Relaxed crystal structures

Ba2La4CuPtO10 (Cmmm), relaxed in r2SCAN:
{"group": "Cmmm", "cell": {"a": 9.697, "b": 9.76, "c": 5.899}, "sites": [["Ba", "4e", 0.25, 0.25, 0], ["La", "4h", 0.1725, 0, 0.5], ["La", "4j", 0, 0.3229, 0.5], ["Cu", "2a", 0, 0, 0], ["Pt", "2b", 0.5, 0, 0], ["O", "4f", 0.25, 0.25, 0.5], ["O", "8n", 0, 0.1375, 0.239], ["O", "8o", 0.356, 0, 0.2441]]}

Ba2LaRuO6 (R-3), relaxed in r2SCAN:
{"group": "R-3", "cell": {"a": 6.084, "c": 14.683}, "sites": [["Ba", "6c", 0, 0, 0.2481], ["La", "3b", 0, 0, 0.5], ["Ru", "3a", 0, 0, 0], ["O", "18f", 0.1944, 0.3, 0.0767]]}

Ba2LaOsO6 (R-3), relaxed in r2SCAN:
{"group": "R-3", "cell": {"a": 6.099, "c": 14.73}, "sites": [["Ba", "6c", 0, 0, 0.2482], ["La", "3b", 0, 0, 0.5], ["Os", "3a", 0, 0, 0], ["O", "18f", 0.1939, 0.3006, 0.0768]]}

BaLaScTcO6 (R3), relaxed in r2SCAN:
{"group": "R3", "cell": {"a": 5.752, "c": 13.962}, "sites": [["Ba", "3a", 0, 0, 0.25], ["La", "3a", 0, 0, 0.7567], ["Sc", "3a", 0, 0, 0.5], ["Tc", "3a", 0, 0, -0.0011], ["O", "9b", 0.2366, 0.3265, 0.0809], ["O", "9b", -0.1998, -0.3221, -0.0856]]}

KLaScOsO6 (P1), relaxed in r2SCAN:
{"group": "P1", "cell": {"a": 5.617, "b": 5.628, "c": 5.64, "alpha": 119.57, "beta": 119.65, "gamma": 90.23}, "sites": [["K", "1a", 0, 0, 0], ["La", "1a", 0.5055, 0.489, 0.9966], ["Sc", "1a", 0.2491, 0.7488, 0.4985], ["Os", "1a", 0.7489, 0.2502, 0.4989], ["O", "1a", 0.0457, 0.0636, 0.5266], ["O", "1a", 0.4763, 0.4629, 0.5227], ["O", "1a", 0.5199, 0.0379, 0.0143], ["O", "1a", 0.5219, 0.9342, 0.4398], ["O", "1a", 0.9597, 0.5356, 0.511], ["O", "1a", 0.9631, 0.4776, 0.9843]]}

LaTiOsO6 (C2/m), relaxed in r2SCAN:
{"group": "C2/m", "cell": {"a": 7.659, "b": 7.703, "c": 7.899, "beta": 90.05}, "sites": [["La", "4g", 0, 0.2517, 0], ["Os", "4i", 0.2519, 0, 0.2547], ["Ti", "4i", 0.7507, 0, 0.2841], ["O", "4i", 0.2765, 0, 0.0058], ["O", "4i", 0.2269, 0, 0.4934], ["O", "4i", -0.0003, 0, 0.2101], ["O", "4i", 0.5025, 0, 0.2589], ["O", "8j", 0.2511, 0.2514, 0.2272]]}

LaTiOsO6 (P312), relaxed in r2SCAN:
{"group": "P312", "cell": {"a": 5.171, "c": 5.201}, "sites": [["La", "1a", 0, 0, 0], ["Ti", "1d", "1/3", "2/3", 0.5], ["Os", "1f", "2/3", "1/3", 0.5], ["O", "6l", 0.3708, 0.0006, 0.2918]]}

KLaTiTcO6 (P1), relaxed in r2SCAN:
{"group": "P1", "cell": {"a": 5.532, "b": 5.535, "c": 5.558, "alpha": 119.8, "beta": 119.77, "gamma": 90.06}, "sites": [["K", "1a", 0, 0, 0], ["La", "1a", 0.5004, 0.5037, 0.9987], ["Ti", "1a", 0.2499, 0.7491, 0.4985], ["Tc", "1a", 0.7494, 0.2493, 0.4994], ["O", "1a", 0.0002, 0.5119, 0.0059], ["O", "1a", 0.0552, 0.0493, 0.5361], ["O", "1a", 0.4692, 0.4739, 0.5077], ["O", "1a", 0.499, 0.9779, 0.9958], ["O", "1a", 0.5246, 0.9613, 0.492], ["O", "1a", 0.9526, 0.521, 0.4701]]}

NaLaTiReO6 (P21), relaxed in r2SCAN:
{"group": "P2_1", "cell": {"a": 5.519, "b": 5.508, "c": 7.845, "beta": 90.07}, "sites": [["La", "2a", 0.7482, 0.52, 0.0006], ["Na", "2a", 0.7595, 0.4924, 0.5], ["Re", "2a", 0.7504, 0.0038, 0.7447], ["Ti", "2a", 0.7528, 0.004, 0.2708], ["O", "2a", 0.8129, -0.0022, -0.0008], ["O", "2a", 0.6838, 0.0119, 0.4986], ["O", "2a", 0.0243, 0.2349, 0.7259], ["O", "2a", 0.4807, 0.7678, 0.7937], ["O", "2a", 0.9821, 0.7299, 0.7261], ["O", "2a", 0.514, 0.2725, 0.794]]}

Ba2LaReO6 (I4/m), relaxed in r2SCAN:
{"group": "I4/m", "cell": {"a": 6.019, "c": 8.752}, "sites": [["Ba", "4d", 0, 0.5, 0.25], ["La", "2b", 0, 0, 0.5], ["Re", "2a", 0, 0, 0], ["O", "4e", 0, 0, 0.2311], ["O", "8h", 0.1789, 0.2694, 0]]}

LaTiOsO6 (Cmm2), relaxed in r2SCAN:
{"group": "Cmm2", "cell": {"a": 7.566, "b": 7.607, "c": 8.102}, "sites": [["La", "4e", 0, 0.2509, 0], ["Os", "4d", 0.2531, 0, 0.2858], ["Ti", "4d", 0.2484, 0, 0.735], ["O", "4d", 0.2811, 0, 0.0428], ["O", "4d", 0.217, 0, 0.5213], ["O", "2a", 0, 0, 0.227], ["O", "2b", 0.5, 0, 0.3097], ["O", "4c", 0.25, 0.25, 0.2721], ["O", "2a", 0, 0, 0.8156], ["O", "2b", 0.5, 0, 0.7766], ["O", "4c", 0.25, 0.25, 0.7997]]}

LaTiOsO6 (P2/c), relaxed in r2SCAN:
{"group": "P2/c", "cell": {"a": 5.158, "b": 8.96, "c": 5.212, "beta": 90.63}, "sites": [["La", "2e", 0, 0.7333, 0.75], ["Os", "2f", 0.5, 0.0879, 0.75], ["Ti", "2f", 0.5, 0.4248, 0.75], ["O", "4g", 0.2889, 0.7507, 0.1209], ["O", "4g", 0.2974, 0.932, 0.5643], ["O", "4g", 0.2872, 0.5584, 0.5567]]}

LaTiOsO6 (P2/m), relaxed in r2SCAN:
{"group": "P2/m", "cell": {"a": 5.153, "b": 8.695, "c": 5.343, "beta": 88.41}, "sites": [["La", "1a", 0, 0, 0], ["La", "1e", 0.5, 0.5, 0], ["Os", "2k", 0, 0.3487, 0.5], ["Ti", "2l", 0.5, 0.1634, 0.5], ["O", "2m", 0.3921, 0, 0.2863], ["O", "2n", 0.8653, 0.5, 0.2618], ["O", "4o", 0.8294, 0.1888, 0.303], ["O", "4o", 0.3183, 0.3237, 0.3015]]}
